Relaxed crystal structures

Rb3Sc(BO3)2 (Fd-3m), relaxed in r2SCAN:
{"group": "Fd-3m", "origin": 2, "cell": {"a": 15.405}, "sites": [["Rb", "48f", 0.3825, 0.125, 0.125], ["Sc", "16c", 0, 0, 0], ["B", "32e", 0.2106, 0.2106, 0.2106], ["O", "96g", 0.0011, 0.0011, 0.1386]]}

Cs9Sc(BO3)4 (C2), relaxed in r2SCAN:
{"group": "I2", "cell": {"a": 13.323, "b": 7.257, "c": 12.548, "beta": 100.41}, "sites": [["Sc", "2a", 0, 0.0399, 0], ["Cs", "2a", 0, 0.5592, 0], ["Cs", "4c", 0.8752, 0.1939, 0.288], ["Cs", "4c", 0.7092, 0.866, 0.8452], ["Cs", "4c", 0.2374, 0.8595, 0.4904], ["Cs", "4c", 0.5513, 0.1932, 0.2198], ["B", "4c", 0.0779, 0.0338, 0.1997], ["O", "4c", 0.066, 0.2012, 0.1418], ["O", "4c", 0.0665, 0.8747, 0.1352], ["O", "4c", 0.0976, 0.022, 0.3096], ["B", "4c", 0.7862, 0.92, 0.0876], ["O", "4c", 0.7922, 0.7296, 0.0846], ["O", "4c", 0.8631, 0.0278, 0.0574], ["O", "4c", 0.7049, 1.012, 0.1188]]}

Cs2KSc(BO3)2 (P21), relaxed in r2SCAN:
{"group": "P2_1", "cell": {"a": 8.015, "b": 7.152, "c": 7.67, "beta": 88.65}, "sites": [["Cs", "2a", 0.1404, 0.125, 0.8981], ["Cs", "2a", 0.6197, 0.3368, 0.5759], ["Sc", "2a", 0.8746, 0.8307, 0.6031], ["K", "2a", 0.3616, 0.6378, 0.8997], ["B", "2a", 0.3759, 0.4103, 0.2195], ["B", "2a", 0.9156, 0.0704, 0.3606], ["O", "2a", 0.3546, 0.2367, 0.3053], ["O", "2a", 0.5229, 0.476, 0.1599], ["O", "2a", 0.2246, 0.5094, 0.2105], ["O", "2a", 0.9334, 0.2167, 0.2469], ["O", "2a", 0.0326, 0.0595, 0.4943], ["O", "2a", 0.7907, 0.94, 0.3635]]}

Cs3Sc(BO3)2 (P21), relaxed in r2SCAN:
{"group": "P2_1", "cell": {"a": 8.219, "b": 7.19, "c": 8.197, "beta": 86.18}, "sites": [["Cs", "2a", 0.1248, 0.1158, 0.8684], ["Cs", "2a", 0.6298, 0.3528, 0.5582], ["Sc", "2a", 0.8718, 0.8407, 0.5907], ["Cs", "2a", 0.3634, 0.6256, 0.9034], ["B", "2a", 0.3837, 0.4337, 0.2554], ["B", "2a", 0.9354, 0.0746, 0.3609], ["O", "2a", 0.3604, 0.2591, 0.3332], ["O", "2a", 0.5303, 0.5011, 0.2028], ["O", "2a", 0.2357, 0.5296, 0.2456], ["O", "2a", 0.9576, 0.2224, 0.2563], ["O", "2a", 0.0365, 0.0679, 0.4932], ["O", "2a", 0.8193, 0.9388, 0.357]]}

Cs5ScWO4(BO3)2 (P21), relaxed in r2SCAN:
{"group": "P2_1", "cell": {"a": 7.956, "b": 7.279, "c": 16.302, "beta": 88.59}, "sites": [["Cs", "2a", 0.6405, 0.1165, 0.1813], ["Cs", "2a", 0.126, 0.3434, 0.0351], ["Cs", "2a", 0.8661, 0.6158, 0.2116], ["Cs", "2a", 0.1588, 0.0283, 0.3213], ["Cs", "2a", 0.3312, 0.4591, 0.4463], ["Sc", "2a", 0.3765, 0.8351, 0.0479], ["W", "2a", 0.7896, 0.3168, 0.4032], ["B", "2a", 0.8723, 0.4203, 0.8667], ["B", "2a", 0.4151, 0.0759, 0.9353], ["O", "2a", 0.8584, 0.2533, 0.9105], ["O", "2a", 0.0157, 0.4828, 0.8316], ["O", "2a", 0.7188, 0.5146, 0.8639], ["O", "2a", 0.4222, 0.2281, 0.8864], ["O", "2a", 0.5364, 0.0636, 0.9965], ["O", "2a", 0.2955, 0.9405, 0.9348], ["O", "2a", 0.6367, 0.4035, 0.3356], ["O", "2a", 0.8015, 0.0747, 0.3903], ["O", "2a", 0.72, 0.363, 0.5064], ["O", "2a", 0.9917, 0.4107, 0.3774]]}

Cs5ScWO4(BO3)2 (P21), relaxed in r2SCAN:
{"group": "P2_1", "cell": {"a": 8.327, "b": 6.791, "c": 14.421, "beta": 98.6}, "sites": [["Cs", "2a", 0.7113, 0.1252, 0.1955], ["Cs", "2a", 0.1241, 0.342, 0.0379], ["Cs", "2a", 0.9449, 0.6228, 0.2558], ["Cs", "2a", 0.1495, 0.1158, 0.4036], ["Cs", "2a", 0.4968, 0.6553, 0.3296], ["Sc", "2a", 0.3902, 0.8369, 0.0637], ["W", "2a", 0.7152, 0.1201, 0.4546], ["B", "2a", 0.8117, 0.4351, 0.8362], ["B", "2a", 0.3909, 0.0743, 0.927], ["O", "2a", 0.8106, 0.2465, 0.8795], ["O", "2a", 0.9418, 0.511, 0.8041], ["O", "2a", 0.664, 0.5338, 0.838], ["O", "2a", 0.3937, 0.2153, 0.8597], ["O", "2a", 0.5307, 0.0591, 0.9948], ["O", "2a", 0.2635, 0.9532, 0.9377], ["O", "2a", 0.5017, 0.0901, 0.4444], ["O", "2a", 0.7978, 0.1318, 0.576], ["O", "2a", 0.7651, 0.3383, 0.3958], ["O", "2a", 0.7965, 0.9127, 0.4014]]}

Cs3Sc(BO3)2 (P21/c), relaxed in r2SCAN:
{"group": "P2_1/c", "cell": {"a": 8.203, "b": 7.122, "c": 15.99, "beta": 87.17}, "sites": [["Cs", "4e", 0.637, 0.6894, 0.9391], ["Cs", "4e", 0.1232, 0.9219, 0.7779], ["Cs", "4e", 0.865, 0.2086, 0.9628], ["Sc", "4e", 0.3745, 0.4083, 0.799], ["B", "4e", 0.876, 0.004, 0.6214], ["B", "4e", 0.4245, 0.6448, 0.6809], ["O", "4e", 0.8534, 0.8226, 0.6563], ["O", "4e", 0.0227, 0.0809, 0.6032], ["O", "4e", 0.7261, 0.0973, 0.6144], ["O", "4e", 0.4442, 0.7925, 0.6264], ["O", "4e", 0.5346, 0.6357, 0.7458], ["O", "4e", 0.3041, 0.5122, 0.6822]]}

Cs2TlSc(BO3)2 (P21), relaxed in r2SCAN:
{"group": "P2_1", "cell": {"a": 8.003, "b": 7.062, "c": 8.099, "beta": 86.67}, "sites": [["Cs", "2a", 0.1292, 0.122, 0.89], ["Cs", "2a", 0.616, 0.3342, 0.5694], ["Sc", "2a", 0.8743, 0.827, 0.5995], ["Tl", "2a", 0.3676, 0.6274, 0.8983], ["B", "2a", 0.3804, 0.4083, 0.2278], ["B", "2a", 0.9196, 0.0623, 0.3647], ["O", "2a", 0.357, 0.2321, 0.3075], ["O", "2a", 0.5311, 0.4656, 0.162], ["O", "2a", 0.2348, 0.5168, 0.2312], ["O", "2a", 0.9396, 0.2104, 0.2564], ["O", "2a", 0.0339, 0.0536, 0.491], ["O", "2a", 0.7961, 0.9284, 0.3715]]}

Cs5TlSc2(BO3)4 (P1), relaxed in r2SCAN:
{"group": "P1", "cell": {"a": 8.091, "b": 7.112, "c": 8.129, "alpha": 85.55, "beta": 87.1, "gamma": 89.89}, "sites": [["Cs", "1a", 0.127, 0.119, 0.879], ["Cs", "1a", 0.864, 0.6666, 0.1173], ["Cs", "1a", 0.6165, 0.3597, 0.5621], ["Cs", "1a", 0.372, 0.8715, 0.4383], ["Tl", "1a", 0.3638, 0.6231, 0.9008], ["Cs", "1a", 0.6245, 0.1751, 0.0843], ["Sc", "1a", 0.8675, 0.8464, 0.5983], ["Sc", "1a", 0.1182, 0.3656, 0.4038], ["B", "1a", 0.3727, 0.4756, 0.2489], ["B", "1a", 0.614, 0.9037, 0.7719], ["B", "1a", 0.9179, 0.1017, 0.3649], ["B", "1a", 0.0718, 0.5807, 0.6377], ["O", "1a", 0.3502, 0.2895, 0.3215], ["O", "1a", 0.6394, 0.7399, 0.688], ["O", "1a", 0.5213, 0.5503, 0.2007], ["O", "1a", 0.4637, 0.9501, 0.8383], ["O", "1a", 0.2229, 0.5749, 0.2406], ["O", "1a", 0.7568, 0.0131, 0.773], ["O", "1a", 0.9412, 0.255, 0.2539], ["O", "1a", 0.0559, 0.7227, 0.7422], ["O", "1a", 0.0243, 0.0861, 0.4976], ["O", "1a", 0.9569, 0.5817, 0.5123], ["O", "1a", 0.7969, 0.9671, 0.3673], ["O", "1a", 0.1915, 0.4456, 0.6338]]}

Cs5TlSc2(BO3)4 (P-1), relaxed in r2SCAN:
{"group": "P-1", "cell": {"a": 8.082, "b": 7.121, "c": 15.866, "alpha": 90.12, "beta": 87.83, "gamma": 90.06}, "sites": [["Cs", "2i", 0.6368, 0.7122, 0.9464], ["Cs", "2i", 0.365, 0.1916, 0.5621], ["Cs", "2i", 0.1161, 0.9198, 0.7891], ["Cs", "2i", 0.8825, 0.4194, 0.7236], ["Tl", "2i", 0.8726, 0.2385, 0.9691], ["Cs", "2i", 0.1355, 0.7078, 0.5378], ["Sc", "2i", 0.3833, 0.4084, 0.8033], ["Sc", "2i", 0.6288, 0.9108, 0.7034], ["B", "2i", 0.8791, 1.004, 0.622], ["B", "2i", 0.1265, 0.4819, 0.8864], ["B", "2i", 0.4231, 0.6474, 0.6856], ["B", "2i", 0.5924, 0.1506, 0.8218], ["O", "2i", 0.8563, 0.8224, 0.6569], ["O", "2i", 0.1557, 0.3093, 0.8468], ["O", "2i", 0.0274, 0.0809, 0.6039], ["O", "2i", 0.9729, 0.5436, 0.9094], ["O", "2i", 0.727, 0.0976, 0.6149], ["O", "2i", 0.2712, 0.5867, 0.8954], ["O", "2i", 0.4427, 0.792, 0.6295], ["O", "2i", 0.5769, 0.3001, 0.8762], ["O", "2i", 0.5345, 0.6426, 0.7521], ["O", "2i", 0.4737, 0.1405, 0.7586], ["O", "2i", 0.3032, 0.512, 0.6873], ["O", "2i", 0.7138, 0.0182, 0.818]]}

Cs5TlSc2(BO3)4 (P-3m1), relaxed in r2SCAN:
{"group": "P-3m1", "cell": {"a": 5.512, "c": 14.517}, "sites": [["Tl", "1a", 0, 0, 0], ["Cs", "1b", 0, 0, 0.5], ["Cs", "2d", "2/3", "1/3", 0.3818], ["Cs", "2d", "1/3", "2/3", 0.094], ["Sc", "2c", 0, 0, 0.241], ["B", "2d", "1/3", "2/3", 0.3216], ["B", "2d", "2/3", "1/3", 0.1589], ["O", "6i", 0.1874, 0.8126, 0.3235], ["O", "6i", 0.8126, 0.1874, 0.1576]]}
